Relaxed structures from a DFT study of atomic I adsorbed on Al/Sc-terminated Al3Sc(111) precovered with 13.8 Al per nm²

They can include metastable forms and reference structures, such as a clean host or a free molecule. Learned potentials proposed many of the starting structures, and made any amorphous part.

A slab (Al64ISc16), relaxed in rev-vdW-DF2 with the first 32 atoms held:
81
Lattice="11.5808 0 0 -5.7904 10.0292 0 0 0 25" pbc="T T F"
Sc 0 0 6
Al 2.895 0 6
Sc 5.79 0 6
Al 8.686 0 6
Al -1.448 2.507 6
Al 1.448 2.507 6
Al 4.343 2.507 6
Al 7.238 2.507 6
Sc -2.895 5.015 6
Al 0 5.015 6
Sc 2.895 5.015 6
Al 5.79 5.015 6
Al -4.343 7.522 6
Al -1.448 7.522 6
Al 1.448 7.522 6
Al 4.343 7.522 6
Al 1.448 0.836 8.364
Al 4.343 0.836 8.364
Al 7.238 0.836 8.364
Al 10.133 0.836 8.364
Sc 0 3.343 8.364
Al 2.895 3.343 8.364
Sc 5.79 3.343 8.364
Al 8.686 3.343 8.364
Al -1.448 5.85 8.364
Al 1.448 5.85 8.364
Al 4.343 5.85 8.364
Al 7.238 5.85 8.364
Sc -2.895 8.358 8.364
Al 0 8.358 8.364
Sc 2.895 8.358 8.364
Al 5.79 8.358 8.364
Al -0.002 1.697 10.738
Sc 2.891 1.674 10.746
Al 5.788 1.702 10.743
Sc 8.683 1.67 10.734
Al -1.453 4.184 10.746
Al 1.432 4.178 10.742
Al 4.348 4.182 10.738
Al 2.891 6.706 10.74
Sc 5.784 6.692 10.749
Al -4.339 9.191 10.733
Al -1.466 9.186 10.74
Al 1.445 9.194 10.737
Al 4.329 9.19 10.741
Al 7.229 4.177 10.755
Al -2.898 6.701 10.761
Sc -0.005 6.692 10.752
Sc -0.002 0.02 13.039
Sc 5.774 0.019 13.046
Sc -2.903 5.033 13.146
Sc 2.886 5.04 13.059
Al 2.89 0.026 13.163
Al 8.683 0.01 13.18
Al 1.435 2.533 13.188
Al 4.343 2.529 13.178
Al 7.231 2.515 13.165
Al 10.13 2.51 13.152
Al 0.008 5.009 13.153
Al 5.775 5.013 13.152
Al -4.346 7.545 13.189
Al -1.467 7.548 13.211
Al 1.441 7.541 13.213
Al 4.335 7.546 13.216
Al 7.267 0.845 15.528
Al 10.126 0.849 15.542
Al 1.468 0.925 15.518
Al 4.347 0.928 15.543
Al 2.89 3.337 15.526
Al 8.672 3.257 15.476
Al 4.359 5.907 15.547
Al -0.015 8.36 15.533
Al 5.808 8.36 15.533
Al 7.144 5.802 15.581
Al -1.357 5.857 15.568
Al 1.444 5.902 15.569
Al -2.851 8.539 15.586
Al 0.047 3.332 15.662
Al 5.817 3.305 15.657
Al 2.94 8.365 15.732
I -2.841 6.057 17.994

A slab (Al64ISc16), relaxed in rev-vdW-DF2 with the first 32 atoms held:
81
Lattice="11.5808 0 0 -5.7904 10.0292 0 0 0 25" pbc="T T F"
Sc 0 0 6
Al 2.895 0 6
Sc 5.79 0 6
Al 8.686 0 6
Al -1.448 2.507 6
Al 1.448 2.507 6
Al 4.343 2.507 6
Al 7.238 2.507 6
Sc -2.895 5.015 6
Al 0 5.015 6
Sc 2.895 5.015 6
Al 5.79 5.015 6
Al -4.343 7.522 6
Al -1.448 7.522 6
Al 1.448 7.522 6
Al 4.343 7.522 6
Al 1.448 0.836 8.364
Al 4.343 0.836 8.364
Al 7.238 0.836 8.364
Al 10.133 0.836 8.364
Sc 0 3.343 8.364
Al 2.895 3.343 8.364
Sc 5.79 3.343 8.364
Al 8.686 3.343 8.364
Al -1.448 5.85 8.364
Al 1.448 5.85 8.364
Al 4.343 5.85 8.364
Al 7.238 5.85 8.364
Sc -2.895 8.358 8.364
Al 0 8.358 8.364
Sc 2.895 8.358 8.364
Al 5.79 8.358 8.364
Al 5.784 1.688 10.741
Sc 8.675 1.678 10.729
Al -1.441 4.173 10.731
Al 1.434 4.171 10.747
Al 4.344 4.178 10.736
Al 7.22 4.176 10.741
Al -2.899 6.707 10.74
Sc -0.007 6.69 10.743
Al 2.895 6.701 10.747
Al -4.347 9.196 10.746
Al -1.468 9.186 10.741
Al 1.456 9.191 10.731
Al -0.002 1.681 10.752
Sc 2.892 1.669 10.754
Sc 5.79 6.689 10.753
Al 4.333 9.19 10.753
Sc -2.894 5.019 13.036
Sc -0.004 10.025 13.037
Al 8.677 0.008 13.146
Sc 11.578 0.002 13.138
Al 10.121 2.51 13.145
Sc 2.898 5.013 13.068
Al 1.433 2.526 13.167
Al 4.348 2.504 13.208
Al 7.23 2.511 13.186
Al 0.008 5.003 13.173
Al 5.795 5.012 13.207
Al -4.323 7.523 13.196
Al -1.437 7.515 13.176
Al 1.462 7.52 13.173
Al 4.32 7.526 13.168
Al -2.886 10.01 13.198
Al 4.33 0.812 15.545
Al 7.244 0.868 15.514
Al 10.05 0.882 15.48
Al 8.66 3.321 15.513
Al -1.371 5.827 15.518
Al 1.447 5.85 15.541
Al 7.252 5.874 15.544
Al 0.057 8.302 15.519
Al 1.454 0.932 15.557
Al 2.908 3.301 15.55
Al 4.384 5.86 15.551
Al -2.716 8.252 15.603
Al 5.711 8.304 15.559
Al 5.828 3.322 15.722
Al 0.017 3.353 15.659
Al 2.894 8.337 15.661
I -4.879 9.512 17.98

A slab (Al64ISc16), relaxed in rev-vdW-DF2 with the first 32 atoms held:
81
Lattice="11.5808 0 0 -5.7904 10.0292 0 0 0 25" pbc="T T F"
Sc 0 0 6
Al 2.895 0 6
Sc 5.79 0 6
Al 8.686 0 6
Al -1.448 2.507 6
Al 1.448 2.507 6
Al 4.343 2.507 6
Al 7.238 2.507 6
Sc -2.895 5.015 6
Al 0 5.015 6
Sc 2.895 5.015 6
Al 5.79 5.015 6
Al -4.343 7.522 6
Al -1.448 7.522 6
Al 1.448 7.522 6
Al 4.343 7.522 6
Al 1.448 0.836 8.364
Al 4.343 0.836 8.364
Al 7.238 0.836 8.364
Al 10.133 0.836 8.364
Sc 0 3.343 8.364
Al 2.895 3.343 8.364
Sc 5.79 3.343 8.364
Al 8.686 3.343 8.364
Al -1.448 5.85 8.364
Al 1.448 5.85 8.364
Al 4.343 5.85 8.364
Al 7.238 5.85 8.364
Sc -2.895 8.358 8.364
Al 0 8.358 8.364
Sc 2.895 8.358 8.364
Al 5.79 8.358 8.364
Al -0.003 1.691 10.73
Sc 2.894 1.671 10.72
Al 5.784 1.695 10.723
Sc 8.677 1.67 10.724
Al -1.45 4.174 10.747
Al -2.901 6.692 10.749
Al -4.342 9.188 10.738
Al -1.472 9.18 10.729
Al 1.456 9.183 10.722
Al 4.322 9.183 10.746
Al 1.434 4.168 10.76
Al 4.338 4.185 10.752
Al 7.223 4.179 10.757
Sc -0.006 6.671 10.774
Al 2.891 6.693 10.755
Sc 5.782 6.689 10.771
Sc 5.778 0.029 13.006
Sc -0.012 0.026 13.053
Al 1.451 2.505 13.126
Al 10.115 2.507 13.111
Sc -2.893 5.028 13.115
Sc 2.866 5.028 13.123
Al -1.482 7.584 13.136
Al 1.463 7.588 13.127
Al 2.892 0.011 13.156
Al 8.677 0.022 13.162
Al 4.335 2.517 13.159
Al 7.226 2.517 13.168
Al 5.781 5.022 13.21
Al -4.345 7.539 13.21
Al 4.323 7.543 13.237
Al -0.009 5.029 13.324
Al -0.025 8.428 15.437
Al 1.513 0.805 15.516
Al 4.324 0.844 15.502
Al 10.063 0.819 15.53
Al 7.251 0.855 15.488
Al 0.028 3.084 15.504
Al 2.923 3.246 15.511
Al 8.62 3.241 15.493
Al -1.539 6.124 15.522
Al 1.524 6.147 15.54
Al 4.365 5.902 15.588
Al 7.197 5.88 15.594
Al 5.785 8.364 15.571
Al 5.805 3.324 15.714
Al -2.929 8.437 15.748
Al 2.989 8.429 15.737
I -0.073 5.095 17.805
